Relaxed structures: Pnma Cs2S(001) on I-42d AgGaS2(101)

3 cells of Cs2S(001) on 4 of AgGaS2(101), with [110] along [1-3-1]; the film is strained by +4.4% and −4.7% in the plane and +0.8% along its normal. The learned potential PET-MAD placed the film on the substrate, for up to three pairs of terminations. DFT then relaxed up to 6 Å on each side of the interface, with the rest of the substrate held and the rest of the film rigid, and the same atoms of each slab alone.

The interface (40 Ag, 48 Cs, 40 Ga and 104 S atoms), relaxed in r2SCAN+rVV10:
232
Lattice="8.6019 5.9002 0 -5.7346 11.8003 0 0 0 60.48" pbc="T T F"
S -1.351 3.413 7.489
S 4.384 3.413 7.489
S -4.218 9.313 7.489
S 1.516 9.313 7.489
S 1.589 1.16 8.285
S -1.278 7.06 8.285
S 4.456 7.06 8.285
S 1.589 12.961 8.285
Ga -0.341 5.062 8.5
Ga 5.394 5.062 8.5
Ga -3.208 10.962 8.5
Ga 2.527 10.963 8.5
Ga 2.873 2.864 9.055
Ga 0.005 8.764 9.055
Ga 5.74 8.764 9.055
Ga 2.873 14.664 9.055
S 1.555 4.713 9.615
S -1.312 10.613 9.615
S 4.422 10.613 9.615
S 1.555 16.513 9.615
Ag 0.126 0.816 10.324
Ag -2.741 6.716 10.324
Ag 2.994 6.716 10.324
Ag 0.126 12.616 10.324
S 1.191 8.375 10.994
S 6.925 8.375 10.994
S -1.677 14.275 10.994
S 4.058 14.275 10.994
Ag -0.007 4.291 11.588
Ag 5.728 4.291 11.588
Ag -2.874 10.191 11.588
Ag 2.861 10.191 11.588
S -1.434 6.229 12.442
S 4.301 6.229 12.442
S -4.301 12.129 12.442
S 1.434 12.129 12.442
Ga 2.867 2.046 12.879
Ga 0 7.947 12.879
Ga 5.735 7.947 12.879
Ga 2.867 13.847 12.879
S 1.651 3.87 13.505
S -1.217 9.77 13.505
S 4.518 9.77 13.505
S 1.651 15.67 13.505
Ga 2.867 5.693 14.132
Ga 0 11.593 14.132
Ga 5.735 11.593 14.132
Ga 2.867 17.493 14.132
S 1.434 7.411 14.568
S 7.168 7.411 14.568
S -1.434 13.311 14.568
S 4.301 13.311 14.568
Ag 0 3.44 15.385
Ag -2.867 9.34 15.385
Ag 2.867 9.34 15.385
Ag 0 15.24 15.385
S -1.651 5.263 16.011
S 4.084 5.263 16.011
S -4.518 11.163 16.011
S 1.216 11.163 16.011
Ag 0 7.086 16.638
Ag 5.735 7.087 16.638
Ag -2.867 12.987 16.638
Ag 2.867 12.987 16.638
S 1.434 3.115 17.454
S -1.434 9.015 17.454
S 4.301 9.015 17.454
S 1.434 14.916 17.454
Ga 2.867 4.833 17.891
Ga 0 10.733 17.891
Ga 5.735 10.733 17.891
Ga 2.867 16.634 17.891
S 1.651 6.657 18.517
S 7.385 6.657 18.517
S -1.217 12.557 18.517
S 4.518 12.557 18.517
Ga 0 2.58 19.144
Ga -2.867 8.48 19.144
Ga 2.867 8.48 19.144
Ga 0 14.38 19.144
S -1.434 4.298 19.58
S 4.301 4.298 19.58
S -4.301 10.198 19.58
S 1.434 10.198 19.58
Ag 0 6.227 20.397
Ag 5.735 6.227 20.397
Ag -2.867 12.127 20.397
Ag 2.867 12.127 20.397
S 1.216 2.15 21.023
S -1.651 8.05 21.023
S 4.084 8.05 21.023
S 1.216 13.95 21.023
Ag 2.867 3.973 21.65
Ag 0 9.873 21.65
Ag 5.735 9.873 21.65
Ag 2.867 15.774 21.65
S 1.434 5.902 22.466
S 7.168 5.902 22.466
S -1.434 11.802 22.466
S 4.301 11.802 22.466
Ga 0 1.72 22.903
Ga -2.867 7.62 22.903
Ga 2.867 7.62 22.903
Ga 0 13.52 22.903
S -1.217 3.543 23.529
S 4.518 3.543 23.529
S -4.084 9.443 23.529
S 1.651 9.443 23.529
Ga 0 5.367 24.156
Ga 5.735 5.367 24.156
Ga -2.867 11.267 24.156
Ga 2.867 11.267 24.156
S 1.434 1.184 24.592
S -1.434 7.085 24.592
S 4.301 7.085 24.592
S 1.434 12.985 24.592
Ag 2.867 3.113 25.409
Ag 0 9.014 25.409
Ag 5.735 9.014 25.409
Ag 2.867 14.914 25.409
S 1.216 4.937 26.035
S 6.951 4.937 26.035
S -1.651 10.837 26.035
S 4.084 10.837 26.035
Ag 2.835 6.79 26.642
Ag 0.074 0.79 26.711
Ag -2.898 6.807 26.678
Ag 0.041 12.616 26.687
S 7.197 8.658 27.443
S -1.41 14.578 27.406
S 1.423 8.715 27.494
S 4.236 14.612 27.518
Ga -0.003 4.491 27.886
Ga 5.741 4.467 27.917
Ga -2.848 10.342 27.943
Ga 2.868 10.429 27.908
S -1.194 6.329 28.524
S 4.533 6.35 28.483
S -3.962 12.239 28.585
S 1.661 12.224 28.57
Ga 3.068 2.25 29.223
Ga 5.779 8.151 29.177
Ga 0.058 8.128 29.253
Ga 2.857 14.076 29.302
S 1.59 4.03 29.497
S 4.468 10.027 29.549
Ag 8.221 6.076 29.702
S -1.462 9.798 29.697
S 1.276 15.701 29.697
Ag -0.317 12.064 30.035
Ag 2.708 6.207 30.112
Ag -3.064 6.559 30.098
Ag -0.071 2.929 30.7
Ag 2.744 8.958 30.743
S 6.666 7.526 31.149
S 0.94 7.537 31.238
S -1.738 13.699 31.195
S 3.767 13.639 31.257
Ag -2.53 8.947 31.822
Ag -0.201 15.463 32.078
Cs -4.945 11.378 32.932
Cs 4.511 7.472 33.747
Cs 0.526 9.582 33.916
S 6.309 4.603 34.115
S -2.773 9.119 34.212
Cs 4.057 11.694 34.171
Cs 0.037 3.593 34.271
Cs -1.16 12.993 34.494
S 1.516 6.559 34.809
Cs 2.774 14.778 36.035
Cs 3.578 4.53 36.164
Cs -1.36 6.755 36.188
S 5.779 9.594 36.351
S 1.844 1.611 36.456
S 1.29 11.764 36.548
Cs 7.183 6.482 37.031
Cs -2.259 10.438 37.276
Cs 2.541 8.435 37.361
Cs 0.601 4.507 38.743
Cs 4.424 12.374 38.743
Cs -0.354 14.341 38.743
S 4.003 5.688 39.359
S -0.776 7.654 39.359
S 3.047 15.521 39.359
Cs 5.562 8.815 39.793
Cs 0.784 10.781 39.793
Cs -3.995 12.748 39.793
Cs 6.801 5.566 41.33
Cs 2.022 7.533 41.33
Cs -2.756 9.5 41.33
S -0.245 2.792 41.763
S 3.578 10.659 41.763
S -1.201 12.626 41.763
Cs 3.162 3.975 42.379
Cs -1.617 5.942 42.379
Cs 2.207 13.809 42.379
Cs 5.074 7.907 43.994
Cs 0.296 9.874 43.994
Cs -4.483 11.841 43.994
S 6.446 4.759 44.607
S 1.667 6.726 44.607
S -3.112 8.693 44.607
Cs 0.111 3.597 45.038
Cs 3.934 11.464 45.038
Cs -0.845 13.431 45.038
Cs 3.65 4.881 46.58
Cs -1.129 6.847 46.58
Cs 2.694 14.714 46.58
S 2.092 1.752 47.012
S 5.915 9.619 47.012
S 1.137 11.586 47.012
Cs 7.29 6.473 47.627
Cs 2.511 8.44 47.627
Cs -2.268 10.406 47.627
Cs 0.596 4.552 49.232
Cs 4.419 12.419 49.232
Cs -0.359 14.385 49.232
S 3.92 5.678 50.011
S -0.859 7.644 50.011
S 2.964 15.511 50.011
Cs 5.507 8.727 50.194
Cs 0.728 10.694 50.194
Cs -4.051 12.661 50.194
S -0.269 2.789 52.032
S 3.554 10.656 52.032
S -1.225 12.623 52.032
Cs 6.777 5.635 52.099
Cs 1.999 7.602 52.099
Cs -2.78 9.568 52.099
Cs 2.847 3.485 52.949
Cs -1.932 5.451 52.949
Cs 1.891 13.318 52.949

The strained slab of Pnma Cs2S(001) alone (48 Cs and 24 S atoms), relaxed in r2SCAN+rVV10:
72
Lattice="8.6019 5.9002 0 -5.7346 11.8003 0 0 0 33.6" pbc="T T F"
Cs 4.749 7.455 7.111
Cs -0.03 9.422 7.111
Cs -4.809 11.389 7.111
Cs 0.075 3.675 7.944
S 6.393 4.764 7.939
S 1.614 6.731 7.939
S -3.165 8.697 7.939
Cs 3.898 11.542 7.944
Cs -0.881 13.508 7.944
Cs 3.573 4.804 9.779
Cs -1.206 6.771 9.779
Cs 2.617 14.638 9.779
S 2.005 1.752 9.976
S 5.828 9.619 9.976
S 1.049 11.585 9.976
Cs 7.271 6.516 10.758
Cs 2.492 8.483 10.758
Cs -2.287 10.449 10.758
Cs 0.586 4.519 12.356
Cs 4.409 12.386 12.356
Cs -0.37 14.353 12.356
S 3.987 5.699 12.972
S -0.791 7.666 12.972
S 3.032 15.533 12.972
Cs 5.547 8.826 13.406
Cs 0.768 10.793 13.406
Cs -4.011 12.76 13.406
Cs 6.786 5.578 14.943
Cs 2.007 7.545 14.943
Cs -2.772 9.511 14.943
S -0.26 2.804 15.376
S 3.563 10.671 15.376
S -1.216 12.638 15.376
Cs 3.147 3.987 15.992
Cs -1.632 5.954 15.992
Cs 2.191 13.821 15.992
Cs 5.059 7.919 17.607
Cs 0.28 9.886 17.607
Cs -4.499 11.852 17.607
S 6.431 4.771 18.22
S 1.652 6.738 18.22
S -3.127 8.704 18.22
Cs 0.095 3.609 18.651
Cs 3.918 11.476 18.651
Cs -0.86 13.443 18.651
Cs 3.634 4.892 20.193
Cs -1.144 6.859 20.193
Cs 2.679 14.726 20.193
S 2.077 1.764 20.625
S 5.9 9.631 20.625
S 1.121 11.598 20.625
Cs 7.274 6.485 21.24
Cs 2.495 8.451 21.24
Cs -2.284 10.418 21.24
Cs 0.581 4.564 22.845
Cs 4.404 12.43 22.845
Cs -0.375 14.397 22.845
S 3.904 5.689 23.624
S -0.874 7.656 23.624
S 2.949 15.523 23.624
Cs 5.491 8.739 23.807
Cs 0.712 10.706 23.807
Cs -4.066 12.672 23.807
S -0.285 2.801 25.645
S 3.538 10.668 25.645
S -1.241 12.635 25.645
Cs 6.762 5.647 25.712
Cs 1.983 7.613 25.712
Cs -2.796 9.58 25.712
Cs 2.831 3.496 26.562
Cs -1.948 5.463 26.562
Cs 1.875 13.33 26.562

The interface (40 Ag, 48 Cs, 40 Ga and 104 S atoms), relaxed in r2SCAN+rVV10:
232
Lattice="8.6019 5.9002 0 -5.7346 11.8003 0 0 0 60.48" pbc="T T F"
S 0.87 5.686 7.278
S 6.604 5.686 7.278
S -1.998 11.586 7.278
S 3.737 11.586 7.278
Ag 2.686 4.28 7.738
Ag -0.181 10.181 7.738
Ag 5.554 10.181 7.738
Ag 2.686 16.081 7.738
Ag -0.281 1.109 8.522
Ag -3.148 7.009 8.522
Ag 2.586 7.009 8.522
Ag -0.281 12.909 8.522
S -1.318 3.369 9.052
S 4.417 3.369 9.052
S -4.185 9.269 9.052
S 1.549 9.27 9.052
Ga 0.08 5.209 9.316
Ga 5.815 5.209 9.316
Ga -2.787 11.109 9.316
Ga 2.948 11.109 9.316
S -1.188 6.991 10.043
S 4.546 6.991 10.043
S -4.055 12.891 10.043
S 1.679 12.891 10.043
Ga 2.863 2.936 10.696
Ga -0.004 8.836 10.696
Ga 5.731 8.836 10.696
Ga 2.863 14.736 10.696
S 1.426 4.65 11.112
S -1.441 10.55 11.112
S 4.293 10.55 11.112
S 1.426 16.45 11.112
Ag 0.019 0.664 11.917
Ag -2.848 6.564 11.917
Ag 2.886 6.564 11.917
Ag 0.019 12.464 11.917
S 1.216 8.376 12.56
S 6.951 8.376 12.56
S -1.651 14.277 12.56
S 4.084 14.277 12.56
Ag 0 4.3 13.186
Ag 5.735 4.3 13.186
Ag -2.867 10.2 13.186
Ag 2.867 10.2 13.186
S -1.434 6.229 14.002
S 4.301 6.229 14.002
S -4.301 12.129 14.002
S 1.434 12.129 14.002
Ga 2.867 2.046 14.439
Ga 0 7.947 14.439
Ga 5.735 7.947 14.439
Ga 2.867 13.847 14.439
S 1.651 3.87 15.066
S -1.217 9.77 15.066
S 4.518 9.77 15.066
S 1.651 15.67 15.066
Ga 2.867 5.693 15.692
Ga 0 11.593 15.692
Ga 5.735 11.593 15.692
Ga 2.867 17.493 15.692
S 1.434 7.411 16.129
S 7.168 7.411 16.129
S -1.434 13.311 16.129
S 4.301 13.311 16.129
Ag 0 3.44 16.945
Ag -2.867 9.34 16.945
Ag 2.867 9.34 16.945
Ag 0 15.24 16.945
S -1.651 5.263 17.572
S 4.084 5.263 17.572
S -4.518 11.163 17.572
S 1.216 11.163 17.572
Ag 0 7.086 18.198
Ag 5.735 7.087 18.198
Ag -2.867 12.987 18.198
Ag 2.867 12.987 18.198
S 1.434 3.115 19.014
S -1.434 9.015 19.014
S 4.301 9.015 19.014
S 1.434 14.916 19.014
Ga 2.867 4.833 19.451
Ga 0 10.733 19.451
Ga 5.735 10.733 19.451
Ga 2.867 16.634 19.451
S 1.651 6.657 20.078
S 7.385 6.657 20.078
S -1.217 12.557 20.078
S 4.518 12.557 20.078
Ga 0 2.58 20.704
Ga -2.867 8.48 20.704
Ga 2.867 8.48 20.704
Ga 0 14.38 20.704
S -1.434 4.298 21.141
S 4.301 4.298 21.141
S -4.301 10.198 21.141
S 1.434 10.198 21.141
Ag 0 6.227 21.957
Ag 5.735 6.227 21.957
Ag -2.867 12.127 21.957
Ag 2.867 12.127 21.957
S 1.216 2.15 22.583
S -1.651 8.05 22.583
S 4.084 8.05 22.583
S 1.216 13.95 22.583
Ag 2.867 3.973 23.21
Ag 0 9.873 23.21
Ag 5.735 9.873 23.21
Ag 2.867 15.774 23.21
S 1.434 5.902 24.026
S 7.168 5.902 24.026
S -1.434 11.802 24.026
S 4.301 11.802 24.026
Ga 0 1.72 24.463
Ga -2.867 7.62 24.463
Ga 2.867 7.62 24.463
Ga 0 13.52 24.463
S -1.217 3.543 25.089
S 4.518 3.543 25.089
S -4.084 9.443 25.089
S 1.651 9.443 25.089
Ga 0 5.367 25.716
Ga 5.735 5.367 25.716
Ga -2.867 11.267 25.716
Ga 2.867 11.267 25.716
S -1.375 7.148 26.124
S 4.333 7.112 26.144
S 1.419 1.182 26.171
S 1.405 12.981 26.186
Ag 2.848 14.922 27.029
Ag 2.961 3.031 27.07
Ag 5.898 8.917 27.121
Ag 0.1 9.037 27.078
S 4.12 10.802 27.527
S 1.219 4.927 27.595
S -1.62 10.892 27.554
S 6.848 4.958 27.655
Ag -2.905 6.725 28.099
Ag -0.17 0.964 28.204
Ag -0.289 12.963 28.235
Ag 3.044 6.57 28.271
S -4.17 8.744 29.024
S 1.716 8.687 29.015
S 4.124 3.01 29.322
S 7.145 8.789 29.286
Ga -2.913 10.684 29.443
Ga 0.038 4.595 29.53
Ga 2.917 10.671 29.45
Ga 5.556 4.78 29.585
Ga -0.352 8.413 29.723
Ga 2.378 14.316 29.79
S -1.272 6.44 30.033
S 1.477 12.328 30.048
S -4.177 12.397 30.052
S 4.498 6.619 30.36
S -1.29 10.024 30.874
S 1.408 15.835 31.049
Ga 2.633 2.422 31.066
Ga 5.665 8.582 31.071
S 4.29 10.409 31.173
S 1.294 4.265 31.346
Cs 2.196 8.275 32.855
Cs -0.027 0.318 33.041
S -2.588 13.685 33.146
S 6.189 8.49 33.241
Cs -1.274 6.164 33.416
Cs 4.473 5.078 33.496
Cs 3.014 13.9 33.56
Cs -1.76 10.504 33.988
S 1.411 11.143 34.414
Cs 0.66 3.359 35.169
Cs 4.378 10.779 35.46
Cs -0.332 13.556 35.564
S 1.408 16.329 35.827
S 2.054 6.216 35.862
S -2.916 8.006 35.962
Cs 5.397 7.364 36.541
Cs -4.174 11.444 36.777
Cs 0.559 9.279 36.871
Cs 3.474 3.485 38.124
Cs -1.305 5.452 38.124
Cs 2.518 13.319 38.124
S 0.072 2.305 38.74
S 3.895 10.172 38.74
S -0.884 12.139 38.74
Cs 7.114 5.078 39.174
Cs 2.336 7.045 39.174
Cs -2.443 9.012 39.174
Cs 5.876 8.327 40.711
Cs 1.097 10.293 40.711
Cs -3.682 12.26 40.711
S 4.32 5.2 41.144
S -0.459 7.167 41.144
S 3.364 15.034 41.144
Cs 0.913 4.017 41.76
Cs 4.736 11.884 41.76
Cs -0.043 13.851 41.76
Cs 7.603 5.986 43.374
Cs 2.824 7.952 43.374
Cs -1.955 9.919 43.374
S 6.231 9.133 43.988
S 1.452 11.1 43.988
S -3.327 13.067 43.988
Cs 3.964 4.395 44.419
Cs -0.815 6.362 44.419
Cs 3.008 14.229 44.419
Cs 0.425 3.112 45.96
Cs 4.248 10.979 45.96
Cs -0.531 12.946 45.96
S 1.983 6.24 46.393
S -2.796 8.207 46.393
S 1.027 16.074 46.393
Cs 5.387 7.42 47.007
Cs 0.608 9.386 47.007
Cs -4.171 11.353 47.007
Cs 3.479 3.441 48.612
Cs -1.3 5.408 48.612
Cs 2.523 13.274 48.612
S 0.155 2.315 49.392
S 3.978 10.182 49.392
S -0.801 12.149 49.392
Cs 7.17 5.166 49.575
Cs 2.391 7.132 49.575
Cs -2.388 9.099 49.575
S 4.344 5.203 51.413
S -0.435 7.17 51.413
S 3.388 15.037 51.413
Cs 5.9 8.258 51.48
Cs 1.121 10.225 51.48
Cs -3.658 12.191 51.48
Cs 1.228 4.508 52.33
Cs 5.051 12.375 52.33
Cs 0.273 14.342 52.33
